Relaxed crystal structures

ZrO2 (I4/mmm), relaxed in r2SCAN:
{"group": "I4/mmm", "cell": {"a": 9.38, "c": 4.045}, "sites": [["Zr", "8i", 0.292, 0, 0], ["O", "8j", 0.1461, 0.5, 0], ["O", "8h", 0.1616, 0.1616, 0]]}

ZrO2 (C2/m), relaxed in r2SCAN:
{"group": "C2/m", "cell": {"a": 18.152, "b": 3.969, "c": 10.242, "beta": 130.39}, "sites": [["Zr", "4i", 0.1042, 0, 0.7115], ["Zr", "4i", 0.1544, 0, 0.4356], ["Zr", "4i", 0.2114, 0, 0.1849], ["O", "4i", 0.1429, 0, 0.9413], ["O", "4i", 0.2395, 0, 0.736], ["O", "4i", 0.0421, 0, 0.4324], ["O", "4i", 0.2991, 0, 0.4943], ["O", "4i", 0.1093, 0, 0.206], ["O", "4i", 0.3583, 0, 0.2712]]}

ZrO2 (C2/m), relaxed in r2SCAN:
{"group": "C2/m", "cell": {"a": 23.776, "b": 3.962, "c": 13.499, "beta": 143.25}, "sites": [["Zr", "4i", 0.1052, 0, 0.7123], ["Zr", "4i", 0.1393, 0, 0.5053], ["Zr", "4i", 0.1772, 0, 0.3186], ["Zr", "4i", 0.2198, 0, 0.135], ["O", "4i", 0.148, 0, 0.9116], ["O", "4i", 0.2308, 0, 0.7811], ["O", "4i", 0.0361, 0, 0.4611], ["O", "4i", 0.2736, 0, 0.6006], ["O", "4i", 0.3146, 0, 0.4209], ["O", "4i", 0.0839, 0, 0.2957], ["O", "4i", 0.1268, 0, 0.1141], ["O", "4i", 0.3592, 0, 0.2595]]}

ZrO2 (Cmcm), relaxed in r2SCAN:
{"group": "Cmcm", "cell": {"a": 6.069, "b": 9.213, "c": 6.575}, "sites": [["Zr", "4a", 0, 0, 0], ["Zr", "4c", 0, 0.3494, 0.25], ["O", "8f", 0, 0.2205, 0.0232], ["O", "8g", 0.2727, 0.4804, 0.25]]}

ZrO2 (C2/c), no spin, relaxed in r2SCAN:
{"group": "C2/c", "cell": {"a": 5.869, "b": 12.141, "c": 5.704, "beta": 115.27}, "sites": [["Zr", "4e", 0, 0.7017, 0.25], ["Zr", "4e", 0, 0.4324, 0.25], ["O", "8f", 0.8254, 0.5691, 0.3428], ["O", "8f", 0.2924, 0.1889, 0.8324]]}

ZrO2 (C2/c), no spin, relaxed in r2SCAN:
{"group": "C2/c", "cell": {"a": 5.883, "b": 18.682, "c": 5.687, "beta": 115.85}, "sites": [["Zr", "4e", 0, 0.7185, 0.25], ["Zr", "4e", 0, 0.5434, 0.25], ["Zr", "4e", 0, 0.3687, 0.25], ["O", "8f", 0.8204, 0.543, 0.835], ["O", "8f", 0.324, 0.1317, 0.3402], ["O", "8f", 0.2927, 0.2108, 0.831]]}

ZrO2 (C2/c), relaxed in r2SCAN:
{"group": "C2/c", "cell": {"a": 5.868, "b": 12.141, "c": 5.704, "beta": 115.28}, "sites": [["Zr", "4e", 0, 0.7018, 0.25], ["Zr", "4e", 0, 0.4324, 0.25], ["O", "8f", 0.8254, 0.5691, 0.3428], ["O", "8f", 0.2924, 0.1889, 0.8324]]}
